Relaxed structures from a DFT study of the etch step (*O)3Si(OH) + HF(g) → (*O)3SiF + H2O(g) (HF replacing OH) on α-quartz SiO2(10-10) with 7.6 vicinal silanols per nm²

They can include metastable forms, forms that only their symmetry keeps from distorting, and reference structures, such as a clean host or a free molecule. Many lattices were held, and may come from another functional. Learned potentials proposed many of the starting structures, and made any amorphous part.

A slab (1 F, 21 H, 70 O and 30 Si atoms), relaxed in r2SCAN+rVV10 with the first 50 atoms held:
122
Lattice="11.1211 0 0 0.9374 11.7659 0 0 0 25" pbc="T T F"
O 2.27 1.44 6
O 9.13 3.794 6
O 4.869 6.147 6
O 11.729 8.5 6
O 7.468 10.853 6
H 9.507 0.821 6.15
H 1.326 1.627 6.058
H 5.245 3.174 6.15
H 8.186 3.98 6.058
H 0.985 5.527 6.15
H 3.925 6.333 6.058
H 7.845 7.88 6.15
H 10.785 8.686 6.058
H 3.584 10.234 6.15
H 6.524 11.04 6.058
O 10.154 1.363 6.607
O 5.893 3.716 6.607
O 1.633 6.069 6.607
O 8.493 8.422 6.607
O 4.232 10.776 6.607
Si 2.844 0.477 7.166
Si 9.704 2.83 7.166
Si 5.443 5.183 7.166
Si 1.182 7.536 7.166
Si 8.042 9.889 7.166
O 4.239 1.069 7.729
O 11.099 3.422 7.729
O 6.838 5.776 7.729
O 2.577 8.129 7.729
O 9.437 10.482 7.729
O 1.736 0.404 8.335
O 8.596 2.757 8.335
O 4.335 5.111 8.335
O 11.195 7.464 8.335
O 6.935 9.817 8.335
O 6.589 1.14 8.897
O 2.328 3.493 8.897
O 9.188 5.846 8.897
O 4.928 8.199 8.897
O 11.788 10.553 8.897
Si 5.005 1.33 9.123
Si 0.744 3.684 9.123
Si 7.604 6.037 9.123
Si 3.343 8.39 9.123
Si 10.203 10.743 9.123
Si 8.002 1.723 9.425
Si 3.741 4.076 9.425
Si 10.601 6.429 9.425
Si 6.34 8.782 9.425
Si 2.079 11.135 9.425
O 9.006 0.482 9.655
O 4.745 2.836 9.652
O 0.484 5.19 9.652
O 7.344 7.542 9.657
O 3.084 9.896 9.652
O 4.46 0.286 10.224
O 11.312 2.633 10.214
O 7.034 4.983 10.205
O 2.807 7.347 10.241
O 9.63 9.687 10.2
O 0.95 0.154 10.819
O 7.795 2.503 10.818
O 3.531 4.854 10.82
O 10.402 7.211 10.818
O 6.137 9.574 10.821
Si 0.617 1.628 11.398
Si 7.457 3.977 11.391
Si 3.234 6.326 11.421
Si 10.079 8.69 11.382
Si 5.842 11.053 11.405
O 1.943 2.19 12.136
O 8.786 4.56 12.103
O 4.601 6.86 12.112
O 11.422 9.284 12.061
O 7.179 11.614 12.128
O 10.477 1.51 12.398
O 6.208 3.854 12.405
O 8.856 8.587 12.424
O 4.598 10.986 12.442
O 2.023 6.221 12.48
O 11.173 4.607 13.246
O 6.939 6.994 13.324
O 2.651 9.328 13.258
O 4.288 2.278 13.373
Si 1.068 9.598 13.443
O 9.517 11.72 13.404
Si 6.992 0.206 13.516
Si 2.7 2.52 13.524
Si 9.602 4.881 13.458
Si 5.356 7.255 13.482
Si 4.084 9.994 13.604
Si 10.044 0.605 13.669
Si 5.73 2.965 13.674
Si 1.47 5.288 13.693
Si 8.385 7.65 13.661
O 5.169 8.825 13.807
O 0.904 11.151 13.845
O 6.774 1.753 13.905
O 2.487 4.056 13.943
O 9.421 6.432 13.862
O 11.633 8.649 14.647
O 2.163 1.512 14.705
O 9.075 3.913 14.671
O 4.776 6.372 14.725
O 7.387 10.996 14.715
H 10.712 8.743 14.94
O 10.212 1.48 15.018
H 1.236 1.605 14.99
H 9.791 2.367 15.018
O 5.823 3.86 15.012
H 8.16 4.008 14.978
H 5.381 4.735 15.023
H 1.082 7.037 15.029
O 8.487 8.518 15.021
H 8.071 9.405 15.013
O 4.085 10.785 15.035
H 6.467 11.075 15.003
H 3.686 11.69 15.037
O 1.386 6.11 15.066
H 4.231 6.848 15.371
H 3.741 9.445 16.09
F 3.58 8.546 16.342

A slab (1 F, 21 H, 70 O and 30 Si atoms), relaxed in r2SCAN+rVV10 with the first 50 atoms held:
122
Lattice="11.1211 0 0 0.9374 11.7659 0 0 0 25" pbc="T T F"
O 2.27 1.44 6
O 9.13 3.794 6
O 4.869 6.147 6
O 11.729 8.5 6
O 7.468 10.853 6
H 9.507 0.821 6.15
H 1.326 1.627 6.058
H 5.245 3.174 6.15
H 8.186 3.98 6.058
H 0.985 5.527 6.15
H 3.925 6.333 6.058
H 7.845 7.88 6.15
H 10.785 8.686 6.058
H 3.584 10.234 6.15
H 6.524 11.04 6.058
O 10.154 1.363 6.607
O 5.893 3.716 6.607
O 1.633 6.069 6.607
O 8.493 8.422 6.607
O 4.232 10.776 6.607
Si 2.844 0.477 7.166
Si 9.704 2.83 7.166
Si 5.443 5.183 7.166
Si 1.182 7.536 7.166
Si 8.042 9.889 7.166
O 4.239 1.069 7.729
O 11.099 3.422 7.729
O 6.838 5.776 7.729
O 2.577 8.129 7.729
O 9.437 10.482 7.729
O 1.736 0.404 8.335
O 8.596 2.757 8.335
O 4.335 5.111 8.335
O 11.195 7.464 8.335
O 6.935 9.817 8.335
O 6.589 1.14 8.897
O 2.328 3.493 8.897
O 9.188 5.846 8.897
O 4.928 8.199 8.897
O 11.788 10.553 8.897
Si 5.005 1.33 9.123
Si 0.744 3.684 9.123
Si 7.604 6.037 9.123
Si 3.343 8.39 9.123
Si 10.203 10.743 9.123
Si 8.002 1.723 9.425
Si 3.741 4.076 9.425
Si 10.601 6.429 9.425
Si 6.34 8.782 9.425
Si 2.079 11.135 9.425
O 4.75 2.841 9.643
O 3.081 9.895 9.648
O 9.008 0.482 9.658
O 0.482 5.188 9.657
O 7.342 7.54 9.659
O 11.297 2.63 10.202
O 7.058 4.981 10.214
O 2.803 7.334 10.219
O 9.608 9.681 10.182
O 4.479 0.307 10.272
O 0.958 0.158 10.818
O 7.814 2.503 10.823
O 3.521 4.842 10.825
O 10.406 7.212 10.82
O 6.132 9.587 10.809
Si 0.647 1.639 11.374
Si 7.517 3.986 11.392
Si 3.276 6.337 11.395
Si 10.099 8.703 11.361
Si 5.846 11.047 11.462
O 1.998 2.232 12.049
O 4.678 6.849 12.018
O 11.456 9.338 11.965
O 8.874 4.548 12.075
O 7.25 11.595 12.108
O 10.552 1.542 12.426
O 6.293 3.89 12.439
O 2.092 6.283 12.491
O 8.932 8.609 12.465
O 4.701 10.97 12.598
O 2.744 9.427 12.973
O 11.266 4.609 13.229
O 7.06 6.863 13.201
O 4.357 2.281 13.297
Si 1.187 9.61 13.304
Si 2.784 2.575 13.407
Si 9.69 4.871 13.43
Si 5.498 7.236 13.354
O 9.595 11.741 13.404
Si 7.062 0.197 13.486
Si 8.441 7.603 13.638
O 5.435 8.828 13.586
Si 10.129 0.594 13.667
Si 5.793 2.961 13.663
Si 1.55 5.315 13.673
Si 4.146 9.827 13.728
O 0.982 11.134 13.82
O 6.825 1.743 13.894
O 2.59 4.091 13.878
O 9.516 6.418 13.853
O 11.803 8.614 14.505
O 2.222 1.572 14.609
O 9.183 3.885 14.641
O 4.905 6.392 14.628
O 7.484 10.999 14.712
H 2.872 0.331 14.767
H 10.904 8.738 14.841
H 1.274 1.6 14.853
H 6.551 11.08 14.941
O 10.354 1.455 15.027
H 9.936 2.344 15.028
O 5.815 3.824 15.025
H 8.273 3.974 14.958
H 5.429 4.725 14.994
H 1.218 7.05 14.995
O 8.402 8.43 15.022
H 8.045 9.34 14.978
O 4.267 11.163 14.957
O 1.488 6.111 15.065
H 4.175 6.812 15.106
F 3.636 8.986 15.151
H 3.915 10.8 15.787

A slab (1 F, 21 H, 70 O and 30 Si atoms), relaxed in r2SCAN+rVV10 with the first 50 atoms held:
122
Lattice="11.1211 0 0 0.9374 11.7659 0 0 0 25" pbc="T T F"
O 2.27 1.44 6
O 9.13 3.794 6
O 4.869 6.147 6
O 11.729 8.5 6
O 7.468 10.853 6
H 9.507 0.821 6.15
H 1.326 1.627 6.058
H 5.245 3.174 6.15
H 8.186 3.98 6.058
H 0.985 5.527 6.15
H 3.925 6.333 6.058
H 7.845 7.88 6.15
H 10.785 8.686 6.058
H 3.584 10.234 6.15
H 6.524 11.04 6.058
O 10.154 1.363 6.607
O 5.893 3.716 6.607
O 1.633 6.069 6.607
O 8.493 8.422 6.607
O 4.232 10.776 6.607
Si 2.844 0.477 7.166
Si 9.704 2.83 7.166
Si 5.443 5.183 7.166
Si 1.182 7.536 7.166
Si 8.042 9.889 7.166
O 4.239 1.069 7.729
O 11.099 3.422 7.729
O 6.838 5.776 7.729
O 2.577 8.129 7.729
O 9.437 10.482 7.729
O 1.736 0.404 8.335
O 8.596 2.757 8.335
O 4.335 5.111 8.335
O 11.195 7.464 8.335
O 6.935 9.817 8.335
O 6.589 1.14 8.897
O 2.328 3.493 8.897
O 9.188 5.846 8.897
O 4.928 8.199 8.897
O 11.788 10.553 8.897
Si 5.005 1.33 9.123
Si 0.744 3.684 9.123
Si 7.604 6.037 9.123
Si 3.343 8.39 9.123
Si 10.203 10.743 9.123
Si 8.002 1.723 9.425
Si 3.741 4.076 9.425
Si 10.601 6.429 9.425
Si 6.34 8.782 9.425
Si 2.079 11.135 9.425
O 4.749 2.841 9.644
O 3.081 9.895 9.648
O 9.008 0.482 9.658
O 0.482 5.188 9.657
O 7.342 7.54 9.659
O 11.298 2.631 10.202
O 7.06 4.982 10.215
O 2.802 7.333 10.218
O 9.605 9.68 10.18
O 4.476 0.306 10.27
O 0.958 0.158 10.818
O 7.816 2.504 10.823
O 3.523 4.843 10.825
O 10.406 7.213 10.819
O 6.13 9.585 10.81
Si 0.646 1.639 11.374
Si 7.52 3.987 11.393
Si 3.272 6.337 11.395
Si 10.09 8.703 11.361
Si 5.842 11.045 11.46
O 1.998 2.233 12.049
O 4.669 6.851 12.026
O 11.441 9.341 11.973
O 8.876 4.548 12.079
O 7.245 11.595 12.104
O 10.552 1.542 12.427
O 6.296 3.89 12.439
O 2.081 6.279 12.483
O 8.914 8.602 12.455
O 4.697 10.965 12.595
O 2.736 9.432 12.965
O 7.048 6.861 13.224
O 4.359 2.281 13.296
O 11.262 4.612 13.253
Si 1.18 9.612 13.306
Si 2.785 2.576 13.406
Si 9.683 4.875 13.438
Si 5.485 7.231 13.367
O 9.593 11.735 13.394
Si 7.061 0.194 13.481
Si 8.433 7.606 13.64
O 5.42 8.823 13.601
Si 10.124 0.593 13.666
Si 5.796 2.958 13.662
Si 1.551 5.317 13.675
Si 4.136 9.829 13.728
O 0.978 11.135 13.825
O 6.828 1.74 13.889
O 2.593 4.094 13.874
O 9.512 6.423 13.855
O 11.801 8.613 14.507
O 2.226 1.575 14.61
O 9.167 3.891 14.647
O 4.892 6.377 14.634
O 7.48 10.997 14.706
H 2.892 0.334 14.768
H 10.902 8.733 14.846
H 1.278 1.599 14.853
H 6.544 11.072 14.926
O 10.336 1.455 15.027
H 9.917 2.343 15.027
O 5.823 3.82 15.025
H 8.253 3.976 14.955
H 5.434 4.719 14.996
H 1.236 7.057 14.995
O 8.411 8.44 15.021
H 8.049 9.348 14.977
O 4.288 11.17 14.957
O 1.519 6.122 15.065
H 4.119 6.748 15.082
F 3.608 9.009 15.15
H 3.937 10.811 15.788

A slab (1 F, 21 H, 70 O and 30 Si atoms), relaxed in r2SCAN+rVV10 with the first 50 atoms held:
122
Lattice="11.1211 0 0 0.9374 11.7659 0 0 0 25" pbc="T T F"
O 2.27 1.44 6
O 9.13 3.794 6
O 4.869 6.147 6
O 11.729 8.5 6
O 7.468 10.853 6
H 9.507 0.821 6.15
H 1.326 1.627 6.058
H 5.245 3.174 6.15
H 8.186 3.98 6.058
H 0.985 5.527 6.15
H 3.925 6.333 6.058
H 7.845 7.88 6.15
H 10.785 8.686 6.058
H 3.584 10.234 6.15
H 6.524 11.04 6.058
O 10.154 1.363 6.607
O 5.893 3.716 6.607
O 1.633 6.069 6.607
O 8.493 8.422 6.607
O 4.232 10.776 6.607
Si 2.844 0.477 7.166
Si 9.704 2.83 7.166
Si 5.443 5.183 7.166
Si 1.182 7.536 7.166
Si 8.042 9.889 7.166
O 4.239 1.069 7.729
O 11.099 3.422 7.729
O 6.838 5.776 7.729
O 2.577 8.129 7.729
O 9.437 10.482 7.729
O 1.736 0.404 8.335
O 8.596 2.757 8.335
O 4.335 5.111 8.335
O 11.195 7.464 8.335
O 6.935 9.817 8.335
O 6.589 1.14 8.897
O 2.328 3.493 8.897
O 9.188 5.846 8.897
O 4.928 8.199 8.897
O 11.788 10.553 8.897
Si 5.005 1.33 9.123
Si 0.744 3.684 9.123
Si 7.604 6.037 9.123
Si 3.343 8.39 9.123
Si 10.203 10.743 9.123
Si 8.002 1.723 9.425
Si 3.741 4.076 9.425
Si 10.601 6.429 9.425
Si 6.34 8.782 9.425
Si 2.079 11.135 9.425
O 9.007 0.483 9.653
O 4.746 2.836 9.651
O 0.484 5.189 9.653
O 7.344 7.543 9.653
O 3.083 9.895 9.655
O 4.453 0.286 10.234
O 11.315 2.633 10.217
O 7.066 4.991 10.225
O 2.796 7.34 10.217
O 9.624 9.689 10.199
O 0.944 0.15 10.82
O 7.812 2.516 10.819
O 3.54 4.855 10.819
O 10.395 7.213 10.816
O 6.113 9.561 10.82
Si 0.627 1.627 11.4
Si 7.537 3.999 11.403
Si 3.211 6.328 11.398
Si 10.04 8.683 11.386
Si 5.845 11.043 11.411
O 1.965 2.184 12.114
O 8.893 4.565 12.09
O 4.545 6.874 12.138
O 11.363 9.273 12.103
O 7.216 11.587 12.068
O 10.514 1.53 12.43
O 1.947 6.227 12.394
O 8.786 8.556 12.391
O 6.328 3.937 12.47
O 4.652 10.946 12.509
O 4.368 2.31 13.212
O 2.633 9.311 13.21
O 9.548 11.658 13.283
O 11.194 4.654 13.426
O 6.898 6.966 13.384
Si 7.03 0.168 13.459
Si 2.789 2.547 13.452
Si 9.605 4.912 13.502
Si 5.31 7.192 13.524
Si 1.061 9.597 13.45
Si 5.803 2.936 13.627
Si 4.064 9.942 13.623
Si 10.031 0.584 13.655
Si 1.537 5.31 13.666
Si 8.337 7.666 13.672
O 6.863 1.738 13.808
O 2.599 4.108 13.817
O 9.394 6.463 13.887
O 5.089 8.743 13.912
O 0.91 11.148 13.859
O 2.368 1.622 14.718
O 9.026 3.94 14.685
O 4.769 6.22 14.722
O 11.682 8.628 14.671
O 7.367 11.037 14.671
O 10.071 1.431 15.025
H 1.446 1.539 14.994
H 9.681 2.329 15.005
H 8.1 4.022 14.96
O 1.72 6.188 15.014
H 3.832 6.284 14.98
H 1.29 7.07 15.018
O 8.436 8.569 15.003
H 10.765 8.706 14.978
H 8 9.452 14.997
F 3.895 10.723 14.981
O 5.813 3.717 15.052
H 5.408 4.612 15.054
H 6.758 11.541 15.283
H 3.925 0.885 15.758
O 4.829 0.814 16.108
H 5.13 1.723 16.237

A slab (1 F, 21 H, 70 O and 30 Si atoms), relaxed in r2SCAN+rVV10 with the first 50 atoms held:
122
Lattice="11.1211 0 0 0.9374 11.7659 0 0 0 25" pbc="T T F"
O 2.27 1.44 6
O 9.13 3.794 6
O 4.869 6.147 6
O 11.729 8.5 6
O 7.468 10.853 6
H 9.507 0.821 6.15
H 1.326 1.627 6.058
H 5.245 3.174 6.15
H 8.186 3.98 6.058
H 0.985 5.527 6.15
H 3.925 6.333 6.058
H 7.845 7.88 6.15
H 10.785 8.686 6.058
H 3.584 10.234 6.15
H 6.524 11.04 6.058
O 10.154 1.363 6.607
O 5.893 3.716 6.607
O 1.633 6.069 6.607
O 8.493 8.422 6.607
O 4.232 10.776 6.607
Si 2.844 0.477 7.166
Si 9.704 2.83 7.166
Si 5.443 5.183 7.166
Si 1.182 7.536 7.166
Si 8.042 9.889 7.166
O 4.239 1.069 7.729
O 11.099 3.422 7.729
O 6.838 5.776 7.729
O 2.577 8.129 7.729
O 9.437 10.482 7.729
O 1.736 0.404 8.335
O 8.596 2.757 8.335
O 4.335 5.111 8.335
O 11.195 7.464 8.335
O 6.935 9.817 8.335
O 6.589 1.14 8.897
O 2.328 3.493 8.897
O 9.188 5.846 8.897
O 4.928 8.199 8.897
O 11.788 10.553 8.897
Si 5.005 1.33 9.123
Si 0.744 3.684 9.123
Si 7.604 6.037 9.123
Si 3.343 8.39 9.123
Si 10.203 10.743 9.123
Si 8.002 1.723 9.425
Si 3.741 4.076 9.425
Si 10.601 6.429 9.425
Si 6.34 8.782 9.425
Si 2.079 11.135 9.425
O 9.008 0.484 9.65
O 4.742 2.834 9.654
O 0.484 5.189 9.654
O 7.344 7.543 9.652
O 3.086 9.896 9.653
O 4.471 0.281 10.228
O 11.317 2.631 10.213
O 7.046 4.988 10.212
O 2.767 7.336 10.201
O 9.653 9.702 10.236
O 0.949 0.15 10.821
O 7.802 2.509 10.817
O 3.538 4.861 10.816
O 10.372 7.208 10.817
O 6.146 9.568 10.823
Si 0.634 1.63 11.394
Si 7.46 3.98 11.398
Si 3.173 6.328 11.391
Si 10.034 8.67 11.421
Si 5.911 11.059 11.397
O 7.289 11.621 12.038
O 1.981 2.188 12.103
O 4.479 6.923 12.134
O 8.775 4.542 12.15
O 11.367 9.2 12.166
O 10.513 1.539 12.414
O 6.184 3.862 12.381
O 1.91 6.187 12.382
O 8.792 8.559 12.445
O 4.75 11.008 12.519
O 2.697 9.407 13.078
O 6.848 6.945 13.28
O 4.303 2.286 13.403
O 11.12 4.638 13.381
Si 1.128 9.614 13.436
O 9.567 11.721 13.391
Si 7.045 0.215 13.456
Si 2.715 2.538 13.499
Si 9.533 4.887 13.536
Si 5.28 7.222 13.501
Si 4.104 10.004 13.601
Si 10.085 0.612 13.673
Si 5.758 2.966 13.66
Si 1.454 5.299 13.661
Si 8.273 7.642 13.688
O 6.815 1.76 13.838
O 0.963 11.173 13.823
O 2.496 4.084 13.881
O 9.317 6.432 13.925
O 5.088 8.776 13.922
O 7.374 11.031 14.641
O 2.148 1.563 14.69
O 9.011 3.898 14.731
O 4.739 6.259 14.708
O 0.695 8.709 14.722
H 2.687 0.009 14.919
O 10.243 1.482 15.027
H 1.216 1.651 14.962
H 9.789 2.353 15.046
O 5.906 3.839 15.01
H 8.085 3.961 15.018
H 5.469 4.718 15.025
O 1.588 6.194 14.995
H 3.815 6.336 14.997
H 1.177 7.087 14.952
O 8.172 8.474 15.049
H 7.882 9.404 15.003
O 3.948 10.838 15.005
H 6.516 11.25 15.022
H 1.081 9.049 15.555
H 3.035 10.123 16.077
F 2.387 9.632 16.598

A slab (1 F, 21 H, 70 O and 30 Si atoms), relaxed in r2SCAN+rVV10 with the first 50 atoms held:
122
Lattice="11.1211 0 0 0.9374 11.7659 0 0 0 25" pbc="T T F"
O 2.27 1.44 6
O 9.13 3.794 6
O 4.869 6.147 6
O 11.729 8.5 6
O 7.468 10.853 6
H 9.507 0.821 6.15
H 1.326 1.627 6.058
H 5.245 3.174 6.15
H 8.186 3.98 6.058
H 0.985 5.527 6.15
H 3.925 6.333 6.058
H 7.845 7.88 6.15
H 10.785 8.686 6.058
H 3.584 10.234 6.15
H 6.524 11.04 6.058
O 10.154 1.363 6.607
O 5.893 3.716 6.607
O 1.633 6.069 6.607
O 8.493 8.422 6.607
O 4.232 10.776 6.607
Si 2.844 0.477 7.166
Si 9.704 2.83 7.166
Si 5.443 5.183 7.166
Si 1.182 7.536 7.166
Si 8.042 9.889 7.166
O 4.239 1.069 7.729
O 11.099 3.422 7.729
O 6.838 5.776 7.729
O 2.577 8.129 7.729
O 9.437 10.482 7.729
O 1.736 0.404 8.335
O 8.596 2.757 8.335
O 4.335 5.111 8.335
O 11.195 7.464 8.335
O 6.935 9.817 8.335
O 6.589 1.14 8.897
O 2.328 3.493 8.897
O 9.188 5.846 8.897
O 4.928 8.199 8.897
O 11.788 10.553 8.897
Si 5.005 1.33 9.123
Si 0.744 3.684 9.123
Si 7.604 6.037 9.123
Si 3.343 8.39 9.123
Si 10.203 10.743 9.123
Si 8.002 1.723 9.425
Si 3.741 4.076 9.425
Si 10.601 6.429 9.425
Si 6.34 8.782 9.425
Si 2.079 11.135 9.425
O 9.006 0.482 9.655
O 4.745 2.836 9.651
O 0.484 5.19 9.652
O 7.343 7.542 9.657
O 3.084 9.896 9.652
O 4.461 0.286 10.225
O 11.313 2.633 10.215
O 7.035 4.984 10.207
O 2.807 7.348 10.24
O 9.628 9.688 10.2
O 0.95 0.154 10.819
O 7.795 2.504 10.818
O 3.533 4.855 10.819
O 10.401 7.211 10.818
O 6.136 9.573 10.821
Si 0.615 1.627 11.399
Si 7.453 3.976 11.393
Si 3.231 6.327 11.421
Si 10.07 8.688 11.382
Si 5.837 11.051 11.406
O 1.94 2.189 12.14
O 8.779 4.555 12.114
O 4.593 6.864 12.119
O 11.406 9.284 12.072
O 7.173 11.609 12.134
O 10.473 1.507 12.395
O 6.199 3.851 12.401
O 8.838 8.581 12.414
O 4.59 10.98 12.437
O 2.013 6.218 12.471
O 11.167 4.609 13.262
O 6.929 6.994 13.344
O 2.641 9.325 13.257
O 4.284 2.277 13.385
O 9.513 11.719 13.409
Si 6.988 0.205 13.519
Si 2.695 2.522 13.529
Si 9.594 4.882 13.468
Si 5.346 7.255 13.492
Si 1.059 9.597 13.45
Si 4.073 9.994 13.604
Si 10.041 0.605 13.669
Si 5.727 2.966 13.675
Si 1.468 5.292 13.693
Si 8.379 7.652 13.662
O 5.156 8.825 13.816
O 0.9 11.152 13.849
O 6.773 1.754 13.902
O 2.487 4.061 13.941
O 9.416 6.436 13.861
O 2.151 1.521 14.712
O 9.065 3.92 14.684
O 4.77 6.364 14.732
O 11.625 8.651 14.656
O 7.384 11 14.723
H 10.701 8.737 14.942
O 10.211 1.485 15.016
H 1.221 1.61 14.987
H 9.786 2.37 15.019
O 5.832 3.862 15.011
H 8.146 4.004 14.98
H 5.387 4.735 15.027
H 1.089 7.045 15.029
O 8.496 8.526 15.017
H 8.077 9.411 15.015
O 4.068 10.794 15.03
H 6.463 11.074 15.006
H 3.671 11.7 15.027
O 1.405 6.121 15.063
H 4.163 6.808 15.344
H 3.688 9.46 16.082
F 3.504 8.563 16.32

A slab (1 F, 21 H, 70 O and 30 Si atoms), relaxed in r2SCAN+rVV10 with the first 50 atoms held:
122
Lattice="11.1211 0 0 0.9374 11.7659 0 0 0 25" pbc="T T F"
O 2.27 1.44 6
O 9.13 3.794 6
O 4.869 6.147 6
O 11.729 8.5 6
O 7.468 10.853 6
H 9.507 0.821 6.15
H 1.326 1.627 6.058
H 5.245 3.174 6.15
H 8.186 3.98 6.058
H 0.985 5.527 6.15
H 3.925 6.333 6.058
H 7.845 7.88 6.15
H 10.785 8.686 6.058
H 3.584 10.234 6.15
H 6.524 11.04 6.058
O 10.154 1.363 6.607
O 5.893 3.716 6.607
O 1.633 6.069 6.607
O 8.493 8.422 6.607
O 4.232 10.776 6.607
Si 2.844 0.477 7.166
Si 9.704 2.83 7.166
Si 5.443 5.183 7.166
Si 1.182 7.536 7.166
Si 8.042 9.889 7.166
O 4.239 1.069 7.729
O 11.099 3.422 7.729
O 6.838 5.776 7.729
O 2.577 8.129 7.729
O 9.437 10.482 7.729
O 1.736 0.404 8.335
O 8.596 2.757 8.335
O 4.335 5.111 8.335
O 11.195 7.464 8.335
O 6.935 9.817 8.335
O 6.589 1.14 8.897
O 2.328 3.493 8.897
O 9.188 5.846 8.897
O 4.928 8.199 8.897
O 11.788 10.553 8.897
Si 5.005 1.33 9.123
Si 0.744 3.684 9.123
Si 7.604 6.037 9.123
Si 3.343 8.39 9.123
Si 10.203 10.743 9.123
Si 8.002 1.723 9.425
Si 3.741 4.076 9.425
Si 10.601 6.429 9.425
Si 6.34 8.782 9.425
Si 2.079 11.135 9.425
O 9.009 0.483 9.653
O 4.744 2.836 9.651
O 0.483 5.189 9.654
O 7.343 7.542 9.654
O 3.083 9.896 9.651
O 4.454 0.286 10.23
O 11.316 2.629 10.209
O 7.05 4.989 10.223
O 2.798 7.346 10.225
O 9.61 9.687 10.192
O 0.957 0.153 10.822
O 7.802 2.502 10.819
O 3.56 4.871 10.818
O 10.388 7.212 10.815
O 6.131 9.566 10.82
Si 0.665 1.64 11.388
Si 7.463 3.97 11.403
Si 3.206 6.334 11.412
Si 10.012 8.679 11.382
Si 5.816 11.038 11.413
O 2.024 2.221 12.06
O 8.792 4.53 12.139
O 11.318 9.283 12.113
O 7.144 11.604 12.139
O 4.508 6.912 12.192
O 10.581 1.564 12.447
O 6.207 3.837 12.409
O 1.923 6.2 12.382
O 8.75 8.538 12.376
O 4.568 10.919 12.44
O 8.603 0.003 13.223
O 2.573 9.309 13.237
O 4.297 2.286 13.431
O 11.138 4.639 13.4
Si 7.023 0.195 13.488
Si 2.712 2.562 13.483
Si 9.548 4.883 13.521
O 6.846 7.048 13.465
Si 1 9.594 13.471
Si 10.038 0.622 13.646
Si 5.254 7.264 13.584
Si 3.986 9.998 13.634
Si 5.757 2.951 13.694
Si 1.469 5.319 13.665
Si 8.33 7.672 13.684
O 6.791 1.734 13.91
O 2.518 4.109 13.873
O 9.348 6.438 13.875
O 11.987 11.149 13.873
O 5.016 8.814 13.983
O 2.06 1.605 14.646
O 8.994 3.931 14.73
O 11.594 8.637 14.684
O 7.528 10.968 14.693
O 4.714 6.284 14.775
H 2.494 0.043 14.871
H 1.139 1.753 14.925
O 10.107 1.47 15.02
H 9.669 2.349 15.027
O 5.908 3.856 15.023
H 8.062 4.003 14.997
H 5.456 4.727 15.039
O 1.617 6.212 15.002
H 3.775 6.326 15.028
H 1.183 7.093 15.003
O 8.563 8.57 15.004
H 10.658 8.69 14.955
H 8.167 9.476 14.992
O 3.837 10.907 14.981
H 6.895 11.237 15.402
H 4.955 11.166 15.955
F 5.738 11.424 16.48
